Relaxed structures: Fm-3m LiH(100) on P42/mnm TiO2(100)

5 cells of LiH(100) on 3 of TiO2(100), with [011] along [001]; the film is strained by +4.8% and −2.5% in the plane and −0.6% along its normal. The learned potential PET-MAD placed the film on the substrate, for up to three pairs of terminations. DFT then relaxed up to 6 Å on each side of the interface, with the rest of the substrate held and the rest of the film rigid, and the same atoms of each slab alone.

The interface (45 H, 45 Li, 48 O and 24 Ti atoms), relaxed in r2SCAN+rVV10:
162
Lattice="2.9574 0 0 0 13.7624 0 0 0 50.4" pbc="T T F"
O 2.956 1.715 7.315
O 2.956 6.302 7.315
O 2.956 10.89 7.315
Ti 1.475 2.211 8.29
Ti 1.475 6.798 8.29
Ti 1.475 11.386 8.29
O 0.003 3.413 9.071
O 0.003 8 9.071
O 0.003 12.588 9.071
O 1.48 1.005 9.658
O 1.48 5.592 9.658
O 1.48 10.18 9.658
Ti 2.948 4.555 10.531
Ti 2.948 9.142 10.531
Ti 2.948 13.73 10.531
O 1.478 3.74 11.426
O 1.478 8.327 11.426
O 1.478 12.915 11.426
O 0.001 1.45 11.94
O 0.001 6.037 11.94
O 0.001 10.625 11.94
Ti 1.479 2.294 12.845
Ti 1.479 6.881 12.845
Ti 1.479 11.469 12.845
O 0 3.192 13.743
O 0 7.779 13.743
O 0 12.367 13.743
O 1.479 0.898 14.241
O 1.479 5.485 14.241
O 1.479 10.073 14.241
Ti 0 0 15.139
Ti 0 4.588 15.139
Ti 0 9.175 15.139
O 1.479 3.689 16.036
O 1.479 8.277 16.036
O 1.479 12.864 16.036
O 0 1.396 16.534
O 0 5.983 16.534
O 0 10.571 16.534
Ti 1.479 2.294 17.432
Ti 1.479 6.881 17.432
Ti 1.479 11.469 17.432
O 0 3.192 18.33
O 0 7.779 18.33
O 0 12.367 18.33
O 1.479 0.898 18.828
O 1.479 5.485 18.828
O 1.479 10.073 18.828
Ti 0 0 19.726
Ti 0 4.588 19.726
Ti 0 9.175 19.726
O 1.479 3.701 20.59
O 1.479 8.319 20.616
O 1.479 12.859 20.628
O 0 1.386 21.132
O 0 6.001 21.14
O 0 10.598 21.185
Ti 1.479 2.33 22.009
Ti 1.479 11.441 22.03
Ti 1.479 6.852 22.07
O 0 3.273 22.834
O 0 7.874 22.887
O 0 12.479 22.926
O 1.479 1.102 23.504
O 1.479 5.607 23.483
O 1.479 10.267 23.532
Ti 0 13.754 24.213
Ti 0.001 9.142 24.331
Ti 0.002 4.536 24.359
O 1.48 3.779 25.232
O 1.479 8.353 25.168
O 1.479 13.196 25.267
H 0.001 5.781 25.648
H 0 10.269 25.979
Li 1.479 6.68 26.201
Li 1.479 11.655 26.442
Li 1.48 2.79 26.808
H 0.001 1.604 26.918
Li 1.48 8.842 27.082
Li 1.48 0.171 27.154
H 0.001 7.649 27.258
H 0.001 12.607 27.366
H 1.48 3.322 28.765
Li 0.002 1.843 29.014
Li 0.002 7.436 29.043
H 1.48 0.524 29.115
Li 0.002 4.739 29.113
H 1.48 6.046 29.149
H 1.48 8.935 29.095
Li 0.001 12.795 29.169
Li 0.002 10.238 29.344
H 1.48 11.505 29.342
Li 1.48 0.539 31.101
H 0.002 1.958 31.058
Li 1.48 3.297 31.127
H 0.002 4.652 31.07
Li 1.48 6.086 31.096
H 0.002 7.441 31.134
Li 1.48 8.802 31.16
H 0.002 10.168 31.206
Li 1.48 11.584 31.207
H 0.002 12.962 31.186
H 1.48 0.557 33.129
Li 0.002 1.933 33.129
H 1.48 3.309 33.129
Li 0.002 4.686 33.129
H 1.48 6.062 33.129
Li 0.002 7.438 33.129
H 1.48 8.814 33.129
Li 0.002 10.191 33.129
H 1.48 11.567 33.129
Li 0.002 12.943 33.129
Li 1.48 0.557 35.113
H 0.002 1.933 35.113
Li 1.48 3.309 35.113
H 0.002 4.686 35.113
Li 1.48 6.062 35.113
H 0.002 7.438 35.113
Li 1.48 8.814 35.113
H 0.002 10.191 35.113
Li 1.48 11.567 35.113
H 0.002 12.943 35.113
H 1.48 0.557 37.096
Li 0.002 1.933 37.096
H 1.48 3.309 37.096
Li 0.002 4.686 37.096
H 1.48 6.062 37.096
Li 0.002 7.438 37.096
H 1.48 8.814 37.096
Li 0.002 10.191 37.096
H 1.48 11.567 37.096
Li 0.002 12.943 37.096
Li 1.48 0.557 39.08
H 0.002 1.933 39.08
Li 1.48 3.309 39.08
H 0.002 4.686 39.08
Li 1.48 6.062 39.08
H 0.002 7.438 39.08
Li 1.48 8.814 39.08
H 0.002 10.191 39.08
Li 1.48 11.567 39.08
H 0.002 12.943 39.08
H 1.481 0.557 41.044
Li 0.001 1.934 41.049
H 1.481 3.31 41.044
Li 0.001 4.686 41.049
H 1.481 6.062 41.044
Li 0.001 7.439 41.049
H 1.481 8.815 41.044
Li 0.001 10.191 41.049
H 1.481 11.567 41.044
Li 0.001 12.944 41.049
Li 1.48 0.554 42.958
H 0.003 1.933 43.023
Li 1.48 3.307 42.958
H 0.003 4.686 43.023
Li 1.48 6.059 42.958
H 0.003 7.438 43.023
Li 1.48 8.812 42.958
H 0.003 10.191 43.023
Li 1.48 11.565 42.958
H 0.003 12.943 43.023

The strained slab of Fm-3m LiH(100) alone (45 H and 45 Li atoms), relaxed in r2SCAN+rVV10:
90
Lattice="2.9574 0 0 0 13.7624 0 0 0 28.8" pbc="T T F"
Li 1.486 0.734 6.524
H 0.007 2.11 6.473
Li 1.486 3.486 6.524
H 0.007 4.863 6.473
Li 1.486 6.239 6.524
H 0.007 7.615 6.473
Li 1.486 8.991 6.524
H 0.007 10.368 6.473
Li 1.486 11.744 6.524
H 0.007 13.12 6.473
H 1.487 0.735 8.459
Li 0.007 2.111 8.454
H 1.487 3.487 8.459
Li 0.007 4.863 8.454
H 1.487 6.239 8.459
Li 0.007 7.616 8.454
H 1.487 8.992 8.459
Li 0.007 10.368 8.454
H 1.487 11.745 8.459
Li 0.007 13.121 8.454
Li 1.486 0.735 10.43
H 0.008 2.111 10.432
Li 1.486 3.487 10.43
H 0.008 4.864 10.432
Li 1.486 6.24 10.43
H 0.008 7.616 10.432
Li 1.486 8.992 10.43
H 0.008 10.369 10.432
Li 1.486 11.745 10.43
H 0.008 13.121 10.432
H 1.487 0.735 12.401
Li 0.008 2.111 12.401
H 1.487 3.488 12.401
Li 0.008 4.864 12.401
H 1.487 6.24 12.401
Li 0.008 7.616 12.401
H 1.487 8.993 12.401
Li 0.008 10.369 12.401
H 1.487 11.745 12.401
Li 0.008 13.121 12.401
Li 1.487 0.735 14.384
H 0.008 2.111 14.384
Li 1.487 3.488 14.384
H 0.008 4.864 14.384
Li 1.487 6.24 14.384
H 0.008 7.616 14.384
Li 1.487 8.993 14.384
H 0.008 10.369 14.384
Li 1.487 11.745 14.384
H 0.008 13.121 14.384
H 1.487 0.735 16.368
Li 0.008 2.111 16.368
H 1.487 3.488 16.368
Li 0.008 4.864 16.368
H 1.487 6.24 16.368
Li 0.008 7.616 16.368
H 1.487 8.993 16.368
Li 0.008 10.369 16.368
H 1.487 11.745 16.368
Li 0.008 13.121 16.368
Li 1.487 0.735 18.351
H 0.008 2.111 18.351
Li 1.487 3.488 18.351
H 0.008 4.864 18.351
Li 1.487 6.24 18.351
H 0.008 7.616 18.351
Li 1.487 8.993 18.351
H 0.008 10.369 18.351
Li 1.487 11.745 18.351
H 0.008 13.121 18.351
H 1.488 0.736 20.316
Li 0.007 2.112 20.321
H 1.488 3.488 20.316
Li 0.007 4.864 20.321
H 1.488 6.241 20.316
Li 0.007 7.617 20.321
H 1.488 8.993 20.316
Li 0.007 10.369 20.321
H 1.488 11.746 20.316
Li 0.007 13.122 20.321
Li 1.487 0.733 22.229
Li 1.487 3.485 22.229
Li 1.487 6.238 22.229
Li 1.487 8.99 22.229
Li 1.487 11.743 22.229
H 0.009 2.112 22.294
H 0.009 4.864 22.294
H 0.009 7.617 22.294
H 0.009 10.369 22.294
H 0.009 13.122 22.294
